Relaxed point defects in K2HgGeSe4 (I-42m)

Each is one defect in a periodic cell, named by the atoms that it adds and removes. Nearby atoms may have rearranged, and its site needn't be the most stable one. Unless it was free, the lattice is the bulk crystal's, which may come from another functional.

Se in place of one K atom (Ge6Hg6K11Se25, charge +1), relaxed in r2SCAN+rVV10:
48
Lattice="7.9385 -7.9385 0 3.9692 -3.9692 10.3088 -3.9692 -11.9077 3.4363" pbc="T T T"
Ge 3.946 -3.973 0.134
Hg 0.235 -0.235 0.219
Se 2.604 -2.732 1.649
Se 1.302 -6.555 1.953
Se 6.589 -9.288 2.091
Se 4.596 -16.496 2.959
Hg 3.92 -12.05 3.311
Ge -0.055 -7.953 3.298
K -0.092 -11.966 3.494
K 7.828 -11.967 3.501
K 3.99 -7.855 3.475
Ge 7.94 -8.011 3.602
Hg 4.03 -4.103 3.59
Se 6.126 -14.808 4.39
Se 1.302 -9.233 4.747
Se 1.342 -17.199 4.989
Se 9.218 -9.366 5.077
Se 2.537 -13.214 5.277
Se 5.202 -10.564 5.273
Se 5.354 -18.652 5.607
Se 2.573 -5.194 5.618
K 3.912 -15.918 6.604
Ge 3.839 -11.86 6.719
Hg 0.346 -8.349 6.942
K 4.113 -7.918 6.883
K -0.035 -12.153 6.974
K 7.841 -11.693 6.984
Se 5.172 -13.211 8.17
Se 2.578 -10.525 8.274
Se 2.673 -18.527 8.472
Se 6.533 -17.069 8.719
Se 9.162 -14.413 8.661
Se 1.329 -14.495 8.915
Se 6.586 -9.256 8.941
Hg 4.47 -11.456 9.995
K 3.966 -15.919 10.224
Ge 7.827 -15.684 10.206
K 7.79 -19.636 10.317
K 3.909 -7.756 10.289
Hg 4.091 -19.765 10.436
Ge 0.057 -15.785 10.432
K 8.117 -11.887 10.392
Se 9.21 -17.019 11.579
Se 6.497 -14.434 11.746
Se 1.381 -17.197 11.818
Se 6.879 -22.331 12.076
Se 2.595 -13.281 12.11
Se 5.286 -18.522 12.421

Se in place of one K atom (Ge6Hg6K11Se25, charge +3), loosely relaxed in r2SCAN+rVV10:
48
Lattice="7.9385 -7.9385 0 3.9692 -3.9692 10.3088 -3.9692 -11.9077 3.4363" pbc="T T T"
Se 2.788 -2.823 1.399
Se 6.44 -9.253 1.983
Se 1.103 -6.616 2.051
Hg 3.909 -12.208 3.424
K 0.118 -11.983 3.418
Ge -0.279 -7.979 3.438
Ge 7.718 -7.864 3.429
Se 4.276 -17.098 3.518
K 7.673 -11.937 3.509
K 3.83 -7.839 3.472
Se 6.033 -14.806 4.67
Se 1.724 -17.169 4.757
Se 1.187 -9.191 4.853
Se 6.52 -6.554 4.95
Se 5.215 -18.543 5.273
Se 5.225 -10.515 5.327
Se 2.548 -13.173 5.436
Se 2.611 -5.075 5.584
Ge 3.923 -11.809 6.812
K 3.87 -15.817 6.865
K 0.063 -11.721 6.924
K 7.877 -11.714 6.911
K 3.965 -7.928 6.871
Hg 0.185 -8.12 6.971
Hg -0.232 -15.491 7.06
Se 5.294 -21.034 8.099
Se 5.304 -13.208 8.204
Se 2.68 -10.552 8.41
Se 9.243 -14.405 8.772
Se 6.803 -9.225 8.787
Se 6.594 -17.069 8.857
Se 1.388 -14.403 8.878
Hg 4.498 -11.734 10.144
Hg 4.117 -19.723 10.247
Hg 3.891 -4.933 10.237
K 4.056 -15.733 10.274
Ge 7.902 -15.682 10.325
K 4.042 -8.218 10.268
K 7.998 -19.672 10.411
Ge 0.157 -15.745 10.373
K 8.011 -11.837 10.361
Se 1.478 -17.228 11.713
Se 9.267 -17.031 11.706
Se 6.591 -14.423 11.848
Se 6.87 -22.409 12.063
Se 5.482 -18.482 12.182
Se 2.383 -13.379 12.33
Ge 4.271 -19.875 13.649

Se in place of one K atom (Ge6Hg6K11Se25, charge -1), relaxed in r2SCAN+rVV10:
48
Lattice="7.9385 -7.9385 0 3.9692 -3.9692 10.3088 -3.9692 -11.9077 3.4363" pbc="T T T"
Ge 3.88 -4.071 0.112
Se 5.241 -5.467 1.417
Se 2.671 -2.698 1.594
Se 6.631 -9.219 1.892
Se 1.385 -6.65 2.04
Se 3.375 -14.943 3.009
Hg -3.88 -11.696 3.383
K -0.035 -4 3.354
Hg 4.041 -12.378 3.494
K 0.055 -11.93 3.538
K 3.996 -8.108 3.453
Ge -0.001 -7.966 3.463
Hg 4.073 -4.227 3.468
Se 9.296 -9.341 4.805
Se 6.569 -14.581 4.892
Se 1.305 -9.261 4.966
Se 5.193 -10.713 5.297
Se 5.362 -18.519 5.4
Se 2.619 -5.352 5.411
Se 2.279 -13.079 5.82
K 3.839 -15.821 6.353
Ge 3.995 -19.855 6.814
K 7.894 -11.988 6.806
Hg 7.863 -8.343 6.777
K 3.955 -7.947 6.834
Ge 3.961 -3.972 6.84
Hg 7.828 -15.865 6.904
Ge 3.855 -11.841 6.971
K -0.05 -11.61 7.156
Se 5.281 -13.27 8.273
Se 10.556 -10.609 8.319
Se 2.751 -18.547 8.377
Se 2.836 -10.428 8.599
Se 9.239 -14.43 8.736
Se 1.252 -14.548 8.752
Se 6.54 -9.272 8.83
Se 6.659 -17.176 8.961
K 4.006 -15.751 10.173
K 4.091 -7.557 10.171
Ge 8.123 -15.848 10.321
K 7.826 -12.009 10.3
Hg 4.123 -12.048 10.377
K 0.298 -11.929 10.486
Se 9.722 -17.079 11.47
Se 1.412 -17.145 11.718
Se 6.753 -14.717 11.909
Se 5.246 -18.615 12.35
Se 2.703 -13.298 12.297

Se in place of one K atom (Ge6Hg6K11Se25, charge -3), relaxed in r2SCAN+rVV10:
48
Lattice="7.9385 -7.9385 0 3.9692 -3.9692 10.3088 -3.9692 -11.9077 3.4363" pbc="T T T"
Se 6.633 -9.209 1.853
Se 1.372 -6.379 2.117
Se 4.102 -16.352 3.423
Ge -0.003 -15.742 3.411
K 7.692 -11.824 3.443
Hg -3.847 -11.674 3.431
K -0.007 -11.722 3.358
K 3.958 -8.13 3.399
Ge 7.966 -8.013 3.424
Hg 3.968 -4.067 3.404
Hg 4.122 -13.749 3.495
Ge -0.043 -7.661 3.489
Se 1.283 -17.132 4.845
Se 1.259 -9.172 4.844
Se -1.287 -14.415 4.905
Se 9.255 -9.335 4.936
Se 6.718 -14.387 5.174
Se 2.627 -5.356 5.328
Se 2.552 -12.944 5.39
Se 5.386 -10.379 5.429
Se 5.46 -18.655 5.534
K 3.956 -15.833 6.523
K 7.941 -11.858 6.815
Ge 4.027 -11.683 6.803
Ge 3.91 -4.034 6.836
K 3.968 -7.898 6.878
Hg 0.242 -8.018 6.976
K 0.069 -11.909 7.064
Se 5.35 -13.251 8.017
Se 2.667 -18.519 8.259
Se 10.483 -10.749 8.319
Se 2.701 -10.506 8.342
Se 1.235 -14.521 8.849
Se 6.616 -9.16 8.815
Se 6.657 -17.166 8.861
Se 9.271 -14.432 8.918
K 3.955 -15.892 10.083
Hg 3.981 -19.834 10.271
K 7.722 -11.851 10.276
K 4.053 -7.891 10.295
Ge 7.898 -15.759 10.387
Hg 4.173 -12.558 10.46
K 7.822 -19.807 10.58
Se 9.4 -17.099 11.621
Se 1.368 -17.152 11.743
Se 6.507 -14.511 11.748
Se 5.176 -18.345 12.18
Se 2.328 -12.846 12.438

Se in place of one K atom (Ge6Hg6K11Se25, charge +2, atomic moments summing to 0.7 μB), loosely relaxed in r2SCAN+rVV10:
48
Lattice="7.9385 -7.9385 0 3.9692 -3.9692 10.3088 -3.9692 -11.9077 3.4363" pbc="T T T"
Hg 0.214 -0.532 0.128
Se 2.8 -2.818 1.459
Se 6.545 -9.308 2.016
Se 1.112 -6.572 2.055
Se 4.24 -16.763 3.144
Ge -0.319 -7.994 3.344
K 0.018 -11.952 3.442
Hg 3.842 -12.05 3.397
Ge 7.891 -7.989 3.491
K 3.885 -7.872 3.508
K 7.619 -12.004 3.556
Se 5.802 -14.913 4.413
Se 1.915 -17.068 4.586
Se 1.139 -9.187 4.795
Se 9.255 -9.343 4.887
Se 6.608 -6.635 4.96
Se 5.2 -10.535 5.325
Se 2.526 -13.182 5.409
Se 5.283 -18.623 5.452
Se 2.642 -5.227 5.591
K 3.903 -15.877 6.843
Ge 3.864 -11.815 6.802
K -0.02 -11.868 6.937
K 4.131 -7.931 6.922
K 7.91 -11.693 6.972
Hg 0.392 -8.235 7.034
Hg -0.346 -15.52 7.135
Se 5.242 -13.174 8.217
Se 2.619 -10.493 8.363
Se 6.585 -17.059 8.806
Se 9.234 -14.398 8.782
Se 1.372 -14.482 8.879
Se 6.763 -9.228 8.895
Hg 4.405 -11.666 10.15
Hg 4.08 -19.766 10.307
K 7.907 -19.694 10.348
K 4.035 -15.802 10.25
Ge 7.874 -15.683 10.301
K 3.969 -7.986 10.32
Ge 0.146 -15.833 10.399
K 8.1 -11.818 10.419
Se 9.196 -17.044 11.702
Se 1.501 -17.238 11.769
Se 6.552 -14.393 11.81
Se 6.829 -22.495 12.007
Se 2.474 -13.365 12.126
Se 5.41 -18.401 12.175
Ge 4.269 -19.829 13.672

Se in place of one K atom (Ge6Hg6K11Se25, charge +4, atomic moments summing to 0.6 μB), loosely relaxed in r2SCAN+rVV10:
48
Lattice="7.9385 -7.9385 0 3.9692 -3.9692 10.3088 -3.9692 -11.9077 3.4363" pbc="T T T"
Se 2.806 -2.896 1.399
Se 6.436 -9.193 1.998
Se 1.066 -6.652 2.03
Ge -0.441 -7.954 3.336
Se 4.055 -17.239 3.401
K 0.091 -12.008 3.429
Ge 7.746 -7.82 3.43
K 7.825 -11.844 3.511
Hg 3.836 -11.701 3.506
K 3.795 -7.766 3.531
Se 5.771 -14.586 4.258
Se 1.732 -17.206 4.74
Se 1.007 -9.099 4.839
Se 5.162 -18.48 5.215
Se 2.598 -13.153 5.383
Se 5.284 -10.466 5.394
Se 2.633 -5.119 5.596
K 3.932 -15.781 6.801
Ge 3.925 -11.818 6.816
K 0.071 -11.768 6.858
K 7.883 -11.767 6.923
K 4.072 -7.9 6.904
Hg -0.183 -15.442 7.066
Hg 0.393 -8.198 7.126
Se 5.328 -20.989 8.094
Se 5.288 -13.21 8.223
Se 2.591 -18.413 8.391
Se 2.655 -10.529 8.363
Se 6.834 -9.217 8.732
Se 6.625 -17.14 8.909
Se 1.413 -14.447 8.889
Se 9.289 -14.52 8.978
Hg 4.212 -19.638 10.229
Hg 4.358 -11.779 10.157
K 4.056 -15.804 10.255
K 4.09 -8.291 10.27
Hg 3.951 -5.015 10.3
Ge 0.193 -15.817 10.367
Ge 7.867 -15.806 10.439
K 7.908 -11.855 10.374
K 0.15 -11.762 10.433
Se 1.513 -17.248 11.754
Se 9.338 -17.046 11.914
Se 6.533 -14.441 11.855
Se 6.782 -22.515 11.992
Se 5.554 -18.478 12.217
Se 2.398 -13.482 12.25
Ge 4.283 -19.898 13.606

Se in place of one K atom (Ge6Hg6K11Se25, charge -2, atomic moments summing to 0.6 μB), loosely relaxed in r2SCAN+rVV10:
48
Lattice="7.9385 -7.9385 0 3.9692 -3.9692 10.3088 -3.9692 -11.9077 3.4363" pbc="T T T"
Se 6.622 -9.22 1.861
Se 1.318 -6.47 2.037
Se 4.149 -16.319 3.347
Hg -3.838 -11.754 3.403
K 0.024 -11.784 3.396
K 7.724 -11.833 3.434
K 3.967 -8.158 3.424
Ge 7.963 -8.014 3.417
Hg 4.078 -4.107 3.386
Hg 4.021 -13.676 3.458
Ge -0.019 -7.705 3.549
Se 1.407 -17.078 4.773
Se -1.263 -14.465 4.939
Se 9.234 -9.34 4.933
Se 1.283 -9.211 4.874
Se 6.739 -14.389 5.159
Se 2.648 -5.352 5.29
Se 5.358 -10.434 5.421
Se 5.447 -18.673 5.493
Se 2.522 -13.037 5.465
K 4.045 -15.863 6.547
K 7.927 -11.878 6.842
Ge 4.011 -11.721 6.799
Hg 7.888 -7.965 6.83
Ge 3.919 -4.031 6.81
K 3.965 -7.918 6.879
Hg 0.204 -8.045 6.99
K 0.031 -11.912 7.067
Se 5.285 -13.203 8.185
Se 2.667 -18.523 8.257
Se 10.502 -10.76 8.302
Se 2.704 -10.534 8.394
Se 1.242 -14.507 8.842
Se 6.609 -17.136 8.875
Se 9.234 -14.442 8.9
Se 6.616 -9.188 8.856
K 3.931 -15.804 10.13
K 7.865 -11.835 10.322
K 4.037 -7.839 10.298
Ge 7.84 -15.715 10.395
Hg 4.076 -12.169 10.374
K 7.813 -19.802 10.524
Se 9.349 -17.058 11.621
Se 1.374 -17.174 11.698
Se 6.479 -14.455 11.78
Se 5.169 -18.339 12.146
Se 2.429 -12.909 12.438
Ge 3.984 -19.697 13.7

Se in place of one Hg atom (Ge6Hg5K12Se25, charge +2), relaxed in r2SCAN+rVV10:
48
Lattice="7.9385 -7.9385 0 3.9692 -3.9692 10.3088 -3.9692 -11.9077 3.4363" pbc="T T T"
Se 5.451 -5.454 1.224
Se 2.822 -2.833 1.489
Se 6.721 -9.237 1.726
Se 1.305 -6.652 2.043
K 3.992 -15.573 3.417
K 3.982 -8.071 3.428
Ge 7.963 -7.974 3.358
K 0.124 -11.985 3.477
Hg 4.039 -11.919 3.536
Ge -0.022 -7.969 3.525
K -0.005 -4.043 3.465
Se 6.64 -6.646 4.786
Se 6.645 -14.595 5.04
Se 1.318 -9.307 4.964
Se 5.244 -18.642 5.137
Se 2.69 -5.346 5.373
Se 2.646 -13.238 5.466
Se 5.31 -10.557 5.485
Hg 0.155 -16.017 6.832
K 4.091 -15.927 6.84
Ge 3.852 -3.86 6.776
K 7.867 -12.081 6.871
K 0.064 -11.874 6.899
Ge 3.966 -11.905 6.943
K 3.936 -7.926 6.933
Hg 0.106 -8.011 6.982
Se 5.345 -21.214 8.204
Se 5.243 -13.288 8.392
Se 2.684 -10.584 8.451
Se 6.611 -9.242 8.686
Se 4.909 -4.916 8.714
Se 1.373 -14.598 8.82
Se 6.622 -17.177 8.916
Se 9.275 -14.479 8.937
Hg 4.058 -19.918 10.175
Se 11.425 -11.451 10.226
Ge 8.02 -8.021 10.158
K 7.629 -11.921 10.295
K 0.181 -11.812 10.31
K 4.048 -8.06 10.335
K 3.954 -15.863 10.368
Ge 7.939 -15.825 10.389
Hg 3.97 -12.009 10.406
Se 6.418 -22.279 11.499
Se 9.327 -17.112 11.827
Se 6.604 -14.576 11.908
Se 5.281 -18.512 12.132
Se 2.582 -13.268 12.39

Se in place of one Hg atom (Ge6Hg5K12Se25, charge +1, atomic moments summing to 0.6 μB), loosely relaxed in r2SCAN+rVV10:
48
Lattice="7.9385 -7.9385 0 3.9692 -3.9692 10.3088 -3.9692 -11.9077 3.4363" pbc="T T T"
Se 2.801 -2.806 1.496
Se 6.706 -9.308 1.923
Se 1.345 -6.623 2.022
K 4.011 -15.662 3.416
K 4.034 -8.069 3.426
Ge 7.981 -8.021 3.415
K 0.037 -11.951 3.495
Hg 4.042 -11.943 3.514
Ge 0.017 -7.952 3.494
K 0.002 -4.009 3.475
Se 1.487 -17.355 4.66
Se 1.358 -9.298 4.93
Se 6.64 -6.646 4.854
Se 6.656 -14.608 5.011
Se 5.285 -18.687 5.312
Se 2.704 -5.368 5.333
Se 2.639 -13.253 5.455
Se 5.295 -10.58 5.471
Ge 3.866 -3.867 6.726
Hg 0.132 -15.995 6.814
K 4.109 -15.972 6.841
K 7.847 -12.116 6.845
K 0.029 -11.883 6.903
Ge 3.957 -11.921 6.933
K 3.984 -7.909 6.933
Hg 0.127 -8.046 6.955
Se 10.321 -10.354 7.918
Se 5.363 -21.233 8.375
Se 5.248 -13.297 8.382
Se 2.691 -10.577 8.437
Se 1.39 -14.598 8.77
Se 6.586 -9.248 8.755
Se 6.61 -17.193 8.895
Se 9.266 -14.515 8.902
Hg 3.991 -19.864 10.235
Ge 8.014 -8.013 10.191
K 7.74 -11.954 10.299
K 0.181 -11.826 10.281
K 3.926 -15.894 10.365
Ge 7.932 -15.852 10.366
Hg 4.007 -11.983 10.389
K 4.011 -7.948 10.361
Se 9.311 -17.155 11.805
Se 6.6 -14.595 11.885
Se 0.9 -16.748 12.131
Se 5.275 -18.489 12.189
Se 2.625 -13.241 12.349
Se 7.385 -23.158 13.49

K in place of one Se atom (Ge6Hg6K13Se23, charge +1), relaxed in r2SCAN+rVV10:
48
Lattice="7.9385 -7.9385 0 3.9692 -3.9692 10.3088 -3.9692 -11.9077 3.4363" pbc="T T T"
Se 1.331 -6.576 1.996
Se 6.592 -9.219 2.159
K 3.853 -15.491 3.306
K 0.326 -12.035 3.307
Ge 0.014 -15.834 3.442
Hg 4.165 -11.809 3.421
Ge -0.036 -7.932 3.379
K 7.943 -11.885 3.519
K 3.964 -7.893 3.522
Hg 3.998 -4.059 3.473
K -2.314 -10.227 4.563
Se 1.22 -9.353 4.846
Se 1.401 -17.155 4.888
Se 6.535 -14.693 4.95
Se -1.273 -14.497 4.963
Se 9.246 -9.281 4.961
Se 6.517 -6.647 5.098
Se 2.669 -13.18 5.366
Se 5.319 -10.52 5.43
Se 2.601 -5.268 5.443
Ge 4.127 -19.563 6.947
Ge 3.973 -11.879 6.864
K 7.969 -11.832 6.946
Hg 7.838 -8.143 6.88
Hg 0.072 -8.033 6.887
K 3.949 -7.937 6.927
K 3.764 -15.869 6.987
K 0.054 -12.074 6.982
Se 5.316 -13.258 8.271
Se 2.657 -10.605 8.387
Se 5.28 -5.303 8.371
Se 6.573 -17.197 8.814
Se 9.246 -14.536 8.814
Se 1.307 -14.532 8.875
Se 6.581 -9.299 8.964
Hg 11.383 -12.618 10.166
K 7.834 -19.877 10.304
K 3.936 -15.905 10.306
Ge 7.905 -15.867 10.293
Ge -0.011 -15.85 10.348
Hg 4.169 -11.894 10.259
K 7.914 -11.906 10.402
K 3.99 -8.035 10.382
Se 9.258 -17.195 11.715
Se 6.622 -14.556 11.8
Se 6.686 -22.501 11.94
Se 2.642 -13.186 12.146
Se 5.231 -18.55 12.16

K in place of one Se atom (Ge6Hg6K13Se23, charge +3), relaxed in r2SCAN+rVV10:
48
Lattice="7.9385 -7.9385 0 3.9692 -3.9692 10.3088 -3.9692 -11.9077 3.4363" pbc="T T T"
Se 6.432 -9.413 2.019
Se 1.289 -6.615 1.967
Hg 4.129 -11.83 3.343
Ge 0.095 -15.756 3.437
K 4.007 -15.442 3.383
K 0.277 -11.912 3.37
K 3.872 -7.759 3.446
Ge -0.011 -7.922 3.469
K 0.105 -4.091 3.474
Ge 7.152 -8.676 4.127
K 4.829 -18.823 4.552
Se 1.466 -17.094 4.884
Se 1.349 -9.303 4.871
Se 6.641 -14.61 5.037
Se -1.215 -14.456 4.965
Se 6.586 -6.61 4.967
Se 5.469 -10.429 5.21
Se 2.83 -12.995 5.395
Se 2.684 -5.21 5.454
Hg -0.108 -8.334 6.82
Hg 0.087 -15.925 6.907
K 8.033 -11.794 6.903
K 4.031 -7.85 6.888
K 3.896 -15.709 6.953
K 0.174 -11.993 6.953
Ge 4.081 -11.75 6.966
Se 5.316 -21.182 8.281
Se 5.396 -13.134 8.33
Se 2.744 -10.484 8.427
Se 9.111 -14.543 8.715
Se 6.719 -9.142 8.817
Se 6.565 -17.2 8.874
Se 1.38 -14.469 8.86
Hg 10.957 -12.934 9.722
Ge 0.068 -15.781 10.347
Ge 7.904 -15.83 10.325
Hg 4.262 -19.847 10.368
K 3.957 -15.829 10.357
Hg 4 -12.013 10.353
K 0.066 -11.896 10.37
K 7.768 -11.782 10.364
K 4.126 -8.099 10.366
Se 9.322 -17.145 11.679
Se 1.365 -17.137 11.843
Se 6.612 -14.511 11.797
Se 6.704 -22.446 11.923
Se 5.38 -18.401 12.234
Se 2.589 -13.23 12.369

K in place of one Se atom (Ge6Hg6K13Se23, charge -1), relaxed in r2SCAN+rVV10:
48
Lattice="7.9385 -7.9385 0 3.9692 -3.9692 10.3088 -3.9692 -11.9077 3.4363" pbc="T T T"
Ge 3.985 -4 0.042
Se 1.31 -6.572 1.88
Se 6.38 -9.382 2.114
K 3.901 -15.762 3.276
K 0.082 -12.014 3.286
Hg 4.272 -11.746 3.257
Ge -0.013 -7.899 3.316
K 7.99 -11.833 3.488
K 3.915 -7.893 3.492
Hg 3.968 -4.135 3.555
Hg -3.295 -11.843 3.811
Se 1.262 -9.305 4.811
Se 1.398 -17.207 4.939
Se 6.588 -14.569 4.87
Se -1.239 -14.582 5.012
Se 2.687 -13.216 5.225
Se 6.339 -6.638 5.159
Se 5.286 -10.556 5.372
Se 2.523 -5.302 5.47
K 6.064 -17.669 5.573
Ge 3.771 -19.609 6.74
Ge 3.95 -11.941 6.785
Hg 7.816 -8.054 6.83
Hg 0.391 -7.618 6.757
K 0.135 -12.283 6.937
K 7.949 -11.693 6.916
K 3.96 -8.028 6.93
K 3.548 -15.82 7.017
Ge 3.907 -4.03 7.042
Se 5.308 -13.304 8.209
Se 5.303 -5.461 8.236
Se 5.211 -21.069 8.261
Se 2.619 -10.68 8.324
Se 10.568 -10.617 8.441
Se 6.587 -17.176 8.663
Se 9.291 -14.485 8.865
Se 1.24 -14.581 8.954
Se 6.563 -9.317 8.973
K 7.642 -19.909 10.232
Ge 7.868 -15.908 10.183
Hg 4.078 -12.019 10.222
K 3.918 -16.066 10.266
K 8.117 -11.925 10.392
K 3.971 -7.699 10.398
Se 9.221 -17.273 11.581
Se 6.555 -14.624 11.691
Se 5.239 -18.578 12.243
Se 2.613 -13.224 12.219

K in place of one Se atom (Ge6Hg6K13Se23, charge +2, atomic moments summing to 0.6 μB), relaxed in r2SCAN+rVV10:
48
Lattice="7.9385 -7.9385 0 3.9692 -3.9692 10.3088 -3.9692 -11.9077 3.4363" pbc="T T T"
Se 6.601 -9.224 2.068
Se 1.346 -6.559 2.058
Ge 0.072 -15.791 3.406
K 3.946 -15.401 3.385
K 0.373 -11.978 3.387
K 7.942 -11.884 3.518
Hg 4.189 -11.75 3.513
Ge -0.009 -7.905 3.48
K 3.989 -7.861 3.52
K -2.965 -10.808 4.044
Se 1.45 -17.13 4.848
Se -1.236 -14.478 4.927
Se 1.295 -9.305 4.909
Se 6.607 -14.632 5.046
Se 6.599 -6.603 5.044
Se 2.72 -13.136 5.424
Se 2.638 -5.243 5.386
Se 5.353 -10.466 5.516
Hg 0.084 -15.933 6.864
K 7.967 -11.9 6.921
Ge 4.004 -11.838 6.944
Hg -0.202 -8.361 6.867
Hg 8.025 -8.087 6.881
K 3.879 -7.902 6.931
Ge 3.971 -19.774 7.007
K 3.868 -15.816 6.963
K 0.119 -12.003 6.957
Se 5.37 -21.17 8.322
Se 5.28 -5.284 8.348
Se 5.326 -13.22 8.36
Se 2.682 -10.569 8.465
Se 9.097 -14.583 8.729
Se 1.343 -14.509 8.843
Se 6.655 -9.217 8.856
Se 6.561 -17.209 8.982
Hg 10.938 -12.983 9.787
Ge 0.013 -15.83 10.297
K 3.939 -15.777 10.371
Ge 7.921 -15.823 10.399
K 0.073 -11.918 10.37
Hg 4.148 -11.887 10.352
K 7.791 -11.815 10.388
K 4.094 -8.124 10.385
Se 9.327 -17.103 11.79
Se 6.647 -22.504 11.861
Se 6.66 -14.489 11.884
Se 5.316 -18.478 12.156
Se 2.655 -13.168 12.286

K in place of one Hg atom (Ge6Hg5K13Se24, charge -1), relaxed in r2SCAN+rVV10:
48
Lattice="7.9385 -7.9385 0 3.9692 -3.9692 10.3088 -3.9692 -11.9077 3.4363" pbc="T T T"
Se 5.303 -5.309 1.407
Se 2.635 -2.644 1.504
Se 1.292 -6.611 1.942
Se 6.505 -9.362 2.236
K 3.969 -15.867 3.438
Hg 4.054 -11.973 3.445
K -3.955 -11.918 3.448
K -0.053 -11.908 3.44
Ge -0.03 -7.937 3.429
K 3.975 -7.857 3.465
K 0.042 -3.982 3.468
Se 1.332 -9.28 4.847
Se 6.619 -14.579 4.949
Se 9.278 -9.279 4.94
Se 6.635 -6.636 5.001
Se 2.613 -5.299 5.322
Se 2.618 -13.223 5.385
Se 5.263 -10.575 5.403
Se 5.394 -18.404 5.671
K 7.926 -11.909 6.828
K 3.939 -7.949 6.838
Ge 3.961 -3.964 6.823
Ge 3.968 -19.841 6.906
Hg 0.072 -15.943 6.868
K 3.883 -15.886 6.904
K 0.004 -11.953 6.906
Ge 3.943 -11.898 6.875
Hg 0.079 -8.025 6.876
Hg 7.998 -8.007 6.891
Se 5.38 -5.38 8.041
Se 10.501 -10.505 8.1
Se 5.3 -13.252 8.3
Se 2.651 -10.592 8.399
Se 6.624 -17.155 8.834
Se 1.327 -14.519 8.763
Se 9.275 -14.505 8.83
Se 6.575 -9.259 8.861
K 3.984 -15.846 10.275
Ge 7.945 -15.839 10.314
Hg 4.034 -11.99 10.307
K -0.006 -11.894 10.269
K 7.938 -11.92 10.308
K 3.96 -7.88 10.309
Ge 7.911 -7.917 10.304
Se 9.287 -17.204 11.741
Se 6.634 -14.553 11.836
Se 5.281 -18.487 12.295
Se 2.602 -13.238 12.267

Hg in place of one Se atom (Ge6Hg7K12Se23, charge +2), relaxed in r2SCAN+rVV10:
48
Lattice="7.9385 -7.9385 0 3.9692 -3.9692 10.3088 -3.9692 -11.9077 3.4363" pbc="T T T"
Se 6.588 -9.264 1.962
Se 1.11 -6.76 2.154
Se -1.698 -9.556 2.587
K 3.856 -15.419 3.418
K 0.329 -12.037 3.405
K 7.922 -11.908 3.487
Hg 4.151 -11.794 3.498
K 3.941 -7.911 3.471
Ge -0.181 -8.075 3.688
Hg 5.2 -18.487 4.826
Se 1.412 -17.165 4.782
Se -1.275 -14.528 4.867
Se 1.283 -9.345 5.034
Se 6.573 -14.593 5.151
Se 2.627 -5.266 5.288
Se 2.681 -13.148 5.415
Se 5.353 -10.479 5.474
Ge 3.995 -19.747 6.764
Hg 0.089 -15.932 6.784
Hg 7.963 -8.074 6.753
K 3.901 -15.826 6.919
K 0.082 -11.914 6.91
K 7.99 -11.94 6.882
Ge 3.994 -11.848 6.888
K 3.859 -7.917 6.879
Hg 7.921 -16.058 7.032
Se 5.358 -21.095 8.152
Se 5.311 -5.318 8.179
Se 2.68 -18.506 8.276
Se 5.328 -13.222 8.321
Se 2.683 -10.603 8.45
Se 1.328 -14.502 8.75
Se 6.613 -9.275 8.791
Se 9.257 -14.535 8.875
Se 6.568 -17.193 8.999
Hg 3.474 -4.637 9.953
Ge 0.005 -15.849 10.183
Hg 4.407 -11.657 10.211
K 7.935 -11.871 10.33
K 4.035 -8.028 10.331
Ge 7.939 -15.831 10.403
K 3.94 -15.701 10.359
K 0.086 -11.925 10.364
Se 6.654 -22.506 11.747
Se 9.322 -17.144 11.813
Se 6.654 -14.493 11.887
Se 5.252 -18.524 12.075
Ge 3.995 -19.808 13.644

Hg in place of one Se atom (Ge6Hg7K12Se23, charge -2), loosely relaxed in r2SCAN+rVV10:
48
Lattice="7.9385 -7.9385 0 3.9692 -3.9692 10.3088 -3.9692 -11.9077 3.4363" pbc="T T T"
Se 1.393 -6.476 1.832
Se 6.696 -9.093 1.996
K 4.082 -7.79 3.35
K 4.013 -15.684 3.373
K 0.224 -11.883 3.372
Hg 4.19 -11.848 3.391
Ge 0.108 -7.798 3.368
K 0.078 -3.801 3.35
Ge 0.067 -15.827 3.48
Hg 4 -4.045 3.457
Hg -3.405 -11.79 3.564
Se 1.537 -9.208 4.597
Se 6.675 -14.35 4.69
Se 1.452 -17.165 4.928
Se -1.238 -14.472 4.976
Se 6.419 -6.613 5.243
Se 2.673 -13.218 5.343
Hg 5.796 -18.083 5.361
Se 5.29 -10.523 5.436
Se 2.569 -5.255 5.374
Hg 7.478 -16.387 6.741
K 7.93 -11.909 6.836
K 3.732 -7.971 6.806
Ge 3.955 -11.902 6.854
Hg 7.838 -8.148 6.94
Ge 3.911 -3.981 6.905
Ge 3.971 -19.534 6.979
K 3.822 -15.931 7.036
K 0.054 -12.039 6.972
Se 5.266 -5.395 8.233
Se 5.309 -13.275 8.253
Se 5.26 -21.133 8.389
Se 2.639 -10.621 8.368
Se 10.591 -10.628 8.401
Se 8.974 -14.8 8.518
Se 1.29 -14.542 8.861
Se 6.591 -9.295 9.02
Se 6.294 -17.437 9.308
Ge 7.808 -15.95 10.261
Hg 4.122 -11.956 10.285
K 8.215 -11.999 10.268
K 3.891 -7.683 10.256
K 7.933 -19.931 10.378
K 3.873 -15.756 10.416
Se 9.314 -17.153 11.691
Se 6.71 -14.482 11.802
Se 5.282 -18.525 12.204
Se 2.701 -13.138 12.223
